Relaxed structures: P63/mmc Nb2AlC(0001) on Fm-3m Pd(111)

7 cells of Nb2AlC(0001) on 9 of Pd(111), with [1-540] along [10-1]; the film is strained by +0.9% and +0.9% in the plane and −0.7% along its normal. The learned potential PET-MAD placed the film on the substrate, for up to three pairs of terminations. DFT then relaxed up to 6 Å on each side of the interface, with the rest of the substrate held and the rest of the film rigid, and the same atoms of each slab alone.

The interface (14 Al, 14 C, 28 Nb and 54 Pd atoms), relaxed in r2SCAN+rVV10:
110
Lattice="8.2673 0 0 -4.1336 7.1597 0 0 0 38.4" pbc="T T F"
Pd 1.381 0.795 6.676
Pd 4.136 0.795 6.676
Pd 6.892 0.795 6.676
Pd 0.003 3.182 6.676
Pd 2.758 3.182 6.676
Pd 5.514 3.182 6.676
Pd -1.375 5.568 6.676
Pd 1.381 5.568 6.676
Pd 4.136 5.568 6.676
Pd 0.001 1.588 8.931
Pd 2.757 1.588 8.931
Pd 5.513 1.588 8.931
Pd -1.377 3.975 8.931
Pd 1.379 3.975 8.931
Pd 4.135 3.975 8.931
Pd -2.755 6.361 8.931
Pd 0.001 6.361 8.931
Pd 2.757 6.361 8.931
Pd 0 0 11.158
Pd 2.756 0 11.158
Pd 5.512 0 11.158
Pd -1.378 2.387 11.158
Pd 1.378 2.387 11.158
Pd 4.134 2.387 11.158
Pd -2.756 4.773 11.158
Pd 0 4.773 11.158
Pd 2.756 4.773 11.158
Pd 1.377 0.807 13.398
Pd 4.119 0.809 13.397
Pd 6.871 0.806 13.387
Pd -0.023 3.188 13.398
Pd 2.739 3.198 13.402
Pd 5.487 3.212 13.398
Pd -1.4 5.583 13.41
Pd 1.349 5.569 13.397
Pd 4.115 5.59 13.401
Pd 0.029 1.561 15.616
Pd 5.516 1.636 15.616
Pd 2.707 6.358 15.63
Pd 2.79 1.609 15.674
Pd -1.374 3.996 15.656
Pd 1.364 3.954 15.669
Pd 4.112 4.023 15.677
Pd -2.751 6.368 15.675
Pd -0.015 6.369 15.663
Pd -1.27 2.373 17.827
Pd 5.441 0.101 17.857
Pd 4.058 7.065 17.88
Pd 2.727 0.005 17.999
Pd 1.42 2.3 17.976
Pd 4.212 2.494 17.97
Pd -2.695 4.78 17.993
Pd 0.007 4.797 17.986
Pd 2.667 4.771 17.999
Nb 0.562 0.543 20.213
Nb 3.456 1.506 20.209
Nb 6.371 2.575 20.206
Nb 1.101 3.585 20.205
Nb 4.067 4.595 20.216
Nb -1.266 5.619 20.224
Nb 1.716 6.588 20.214
C 5.234 1.172 21.398
C -0.101 2.215 21.401
C 2.871 3.228 21.406
C 0.507 5.285 21.44
C 3.481 6.309 21.41
C 2.281 0.157 21.457
C -2.442 4.257 21.45
Nb 7.004 0.847 22.644
Nb 1.683 1.881 22.664
Nb 4.635 2.885 22.663
Nb -0.672 3.909 22.659
Nb 2.288 4.932 22.667
Nb -3.039 5.961 22.666
Nb -0.076 6.982 22.666
Al 0.511 0.505 24.896
Al 3.464 1.528 24.896
Al 6.417 2.55 24.896
Al 1.102 3.573 24.896
Al 4.055 4.596 24.896
Al -1.26 5.619 24.896
Al 1.693 6.642 24.896
Nb 7.007 0.844 27.114
Nb 1.693 1.866 27.114
Nb 4.645 2.889 27.114
Nb -0.669 3.912 27.114
Nb 2.283 4.935 27.114
Nb -3.031 5.958 27.114
Nb -0.079 6.981 27.114
C 2.283 0.162 28.354
C 5.235 1.185 28.354
C -0.08 2.207 28.354
C 2.873 3.23 28.354
C -2.442 4.253 28.354
C 0.511 5.276 28.354
C 3.463 6.299 28.354
Nb 0.512 0.5 29.579
Nb 3.464 1.522 29.579
Nb 6.417 2.545 29.579
Nb 1.102 3.568 29.579
Nb 4.055 4.591 29.579
Nb -1.26 5.614 29.579
Nb 1.693 6.637 29.579
Al 7.018 0.843 31.777
Al 1.704 1.866 31.777
Al 4.656 2.889 31.777
Al -0.658 3.911 31.777
Al 2.294 4.934 31.777
Al -3.021 5.957 31.777
Al -0.068 6.98 31.777

The strained slab of P63/mmc Nb2AlC(0001) alone (14 Al, 14 C and 28 Nb atoms), relaxed in r2SCAN+rVV10:
56
Lattice="8.2673 0 0 -4.1336 7.1597 0 0 0 25.6" pbc="T T F"
Nb 0.528 0.502 7.021
Nb 3.481 1.524 7.021
Nb 6.434 2.547 7.021
Nb 1.119 3.57 7.021
Nb 4.072 4.593 7.021
Nb -1.243 5.616 7.021
Nb 1.709 6.638 7.021
C 2.289 0.165 8.176
C 5.242 1.188 8.176
C -0.073 2.21 8.176
C 2.88 3.233 8.176
C -2.435 4.256 8.176
C 0.517 5.279 8.176
C 3.47 6.302 8.176
Nb 7.001 0.851 9.427
Nb 1.686 1.874 9.427
Nb 4.639 2.897 9.427
Nb -0.676 3.92 9.427
Nb 2.277 4.942 9.427
Nb -3.038 5.965 9.427
Nb -0.086 6.988 9.427
Al 0.516 0.51 11.668
Al 3.469 1.533 11.668
Al 6.422 2.555 11.668
Al 1.107 3.578 11.668
Al 4.06 4.601 11.668
Al -1.255 5.624 11.668
Al 1.698 6.647 11.668
Nb 7.013 0.849 13.886
Nb 1.698 1.871 13.886
Nb 4.65 2.894 13.886
Nb -0.664 3.917 13.886
Nb 2.288 4.94 13.886
Nb -3.026 5.963 13.886
Nb -0.074 6.986 13.886
C 2.287 0.167 15.125
C 5.24 1.19 15.125
C -0.075 2.212 15.125
C 2.878 3.235 15.125
C -2.437 4.258 15.125
C 0.516 5.281 15.125
C 3.468 6.304 15.125
Nb 0.517 0.505 16.351
Nb 3.469 1.528 16.351
Nb 6.422 2.55 16.351
Nb 1.107 3.573 16.351
Nb 4.06 4.596 16.351
Nb -1.255 5.619 16.351
Nb 1.698 6.642 16.351
Al 7.023 0.848 18.549
Al 1.709 1.871 18.549
Al 4.661 2.893 18.549
Al -0.653 3.916 18.549
Al 2.299 4.939 18.549
Al -3.015 5.962 18.549
Al -0.063 6.985 18.549

The interface (14 Al, 14 C, 28 Nb and 54 Pd atoms), relaxed in r2SCAN+rVV10:
110
Lattice="8.2673 0 0 -4.1336 7.1597 0 0 0 38.4" pbc="T T F"
Pd 1.381 0.795 6.84
Pd 4.136 0.795 6.84
Pd 6.892 0.795 6.84
Pd 0.003 3.182 6.84
Pd 2.758 3.182 6.84
Pd 5.514 3.182 6.84
Pd -1.375 5.568 6.84
Pd 1.381 5.568 6.84
Pd 4.136 5.568 6.84
Pd 0.001 1.588 9.095
Pd 2.757 1.588 9.095
Pd 5.513 1.588 9.095
Pd -1.377 3.975 9.095
Pd 1.379 3.975 9.095
Pd 4.135 3.975 9.095
Pd -2.755 6.361 9.095
Pd 0.001 6.361 9.095
Pd 2.757 6.361 9.095
Pd 0 0 11.323
Pd 2.756 0 11.323
Pd 5.512 0 11.323
Pd -1.378 2.387 11.323
Pd 1.378 2.387 11.323
Pd 4.134 2.387 11.323
Pd -2.756 4.773 11.323
Pd 0 4.773 11.323
Pd 2.756 4.773 11.323
Pd -0.026 3.204 13.546
Pd 1.351 0.811 13.56
Pd 4.108 0.818 13.562
Pd 6.858 0.821 13.558
Pd 2.729 3.197 13.558
Pd 5.482 3.207 13.563
Pd -1.398 5.594 13.557
Pd 1.357 5.593 13.563
Pd 4.107 5.588 13.562
Pd -0.003 1.608 15.787
Pd 2.754 1.588 15.816
Pd 5.499 1.617 15.815
Pd -1.375 3.996 15.789
Pd 1.38 3.988 15.789
Pd 4.113 3.987 15.816
Pd -2.743 6.362 15.808
Pd 0.016 6.384 15.817
Pd 2.763 6.397 15.814
Pd 0.093 0.031 18.098
Pd 5.555 0.07 18.147
Pd -1.349 2.412 18.079
Pd 1.381 2.407 18.079
Pd 5.486 4.71 18.109
Pd 0.007 4.778 18.08
Pd 2.71 4.852 18.115
Pd -1.338 7.124 18.149
Pd 4.088 2.4 18.151
Al 0.012 3.207 20.003
Al 2.52 1.504 20.069
Al 5.58 1.894 20.068
Al 3.823 4.024 20.075
Al -2.589 6.074 20.072
Al 0.242 6.211 20.067
Al 2.971 6.651 20.067
Nb 0.599 1.48 22.291
Nb -1.776 3.564 22.289
Nb 1.219 4.584 22.29
Nb 5.902 0.446 22.373
Nb 3.599 2.525 22.375
Nb 4.152 5.596 22.371
Nb -1.181 6.653 22.374
C 7.106 1.856 23.519
C 1.787 2.849 23.516
C -0.546 4.904 23.513
C 4.162 0.815 23.6
C 4.768 3.887 23.588
C 2.385 5.916 23.589
C -2.934 6.963 23.587
Nb 7.713 0.138 24.8
Nb 2.39 1.162 24.806
Nb 5.371 2.175 24.804
Nb 0.041 3.195 24.766
Nb 2.986 4.21 24.797
Nb -2.307 5.238 24.797
Nb 0.625 6.246 24.807
Al 5.938 0.473 27.024
Al 0.623 1.496 27.024
Al 3.576 2.519 27.024
Al -1.739 3.542 27.024
Al 1.214 4.565 27.024
Al 4.166 5.587 27.024
Al -1.148 6.61 27.024
Nb 7.71 0.133 29.249
Nb 2.396 1.155 29.249
Nb 5.348 2.178 29.249
Nb 0.034 3.201 29.249
Nb 2.986 4.224 29.249
Nb -2.328 5.247 29.249
Nb 0.624 6.269 29.249
C 4.166 0.813 30.476
C 7.119 1.836 30.476
C 1.804 2.859 30.476
C 4.756 3.882 30.476
C -0.558 4.904 30.476
C 2.394 5.927 30.476
C -2.92 6.95 30.476
Nb 5.937 0.473 31.642
Nb 0.622 1.496 31.642
Nb 3.575 2.518 31.642
Nb -1.74 3.541 31.642
Nb 1.212 4.564 31.642
Nb 4.165 5.587 31.642
Nb -1.15 6.61 31.642

The strained slab of P63/mmc Nb2AlC(0001) alone (14 Al, 14 C and 28 Nb atoms), relaxed in r2SCAN+rVV10:
56
Lattice="8.2673 0 0 -4.1336 7.1597 0 0 0 25.6" pbc="T T F"
Al 7.724 0.148 7.049
Al 2.409 1.171 7.049
Al 5.362 2.194 7.049
Al 0.047 3.217 7.049
Al 2.999 4.239 7.049
Al -2.315 5.262 7.049
Al 0.638 6.285 7.049
Nb 5.926 0.491 9.244
Nb 0.611 1.514 9.244
Nb 3.564 2.537 9.244
Nb -1.751 3.559 9.244
Nb 1.202 4.582 9.244
Nb 4.154 5.605 9.244
Nb -1.16 6.628 9.244
C 4.17 0.826 10.484
C 7.122 1.849 10.484
C 1.808 2.872 10.484
C 4.76 3.895 10.484
C -0.555 4.918 10.484
C 2.398 5.94 10.484
C -2.917 6.963 10.484
Nb 7.726 0.138 11.718
Nb 2.411 1.161 11.718
Nb 5.364 2.184 11.718
Nb 0.049 3.207 11.718
Nb 3.002 4.229 11.718
Nb -2.313 5.252 11.718
Nb 0.64 6.275 11.718
Al 5.944 0.482 13.933
Al 0.63 1.505 13.933
Al 3.582 2.528 13.933
Al -1.732 3.551 13.933
Al 1.22 4.574 13.933
Al 4.173 5.596 13.933
Al -1.142 6.619 13.933
Nb 7.717 0.141 16.158
Nb 2.402 1.164 16.158
Nb 5.355 2.187 16.158
Nb 0.04 3.21 16.158
Nb 2.993 4.233 16.158
Nb -2.322 5.255 16.158
Nb 0.631 6.278 16.158
C 4.172 0.822 17.386
C 7.125 1.845 17.386
C 1.81 2.868 17.386
C 4.763 3.891 17.386
C -0.552 4.913 17.386
C 2.401 5.936 17.386
C -2.914 6.959 17.386
Nb 5.943 0.482 18.552
Nb 0.628 1.505 18.552
Nb 3.581 2.527 18.552
Nb -1.734 3.55 18.552
Nb 1.219 4.573 18.552
Nb 4.171 5.596 18.552
Nb -1.143 6.619 18.552
